Relaxed crystal structures

LiGaH4 (P3121), relaxed in r2SCAN:
{"group": "P3_121", "cell": {"a": 4.833, "c": 11.207}, "sites": [["Li", "3a", 0.4608, 0, "1/3"], ["Ga", "3b", 0.4574, 0, "5/6"], ["H", "6c", 0.388, 0.3177, 0.3883], ["H", "6c", 0.4101, 0.2941, 0.8621]]}

LiGaH4 (C2221), relaxed in r2SCAN:
{"group": "C222_1", "cell": {"a": 6.865, "b": 6.847, "c": 6.654}, "sites": [["Li", "4b", 0, 0.178, 0.25], ["Ga", "4a", 0.3331, 0, 0], ["H", "8c", 0.205, 0.0105, 0.197], ["H", "8c", 0.4664, 0.1879, 0.9881]]}

LiGaH4 (Cc), no spin, relaxed in r2SCAN:
{"group": "Cc", "cell": {"a": 4.921, "b": 8.349, "c": 8.383, "beta": 89.85}, "sites": [["Ga", "4a", 0, 0.1638, 0], ["Li", "4a", -0.0018, 0.8314, 0.8703], ["H", "4a", 0.1433, 0.1567, 0.168], ["H", "4a", 0.8304, 0.006, 0.9676], ["H", "4a", 0.2269, 0.1779, 0.8668], ["H", "4a", 0.8027, 0.3124, -0.0049]]}

LiGaH4 (Cc), relaxed in r2SCAN:
{"group": "Cc", "cell": {"a": 4.924, "b": 8.352, "c": 8.377, "beta": 89.96}, "sites": [["Ga", "4a", 0, 0.1647, 0], ["Li", "4a", -0.0017, 0.8321, 0.8705], ["H", "4a", 0.1436, 0.1569, 0.1681], ["H", "4a", 0.8306, 0.0069, 0.9672], ["H", "4a", 0.2266, 0.179, 0.8669], ["H", "4a", 0.8027, 0.3133, -0.0044]]}
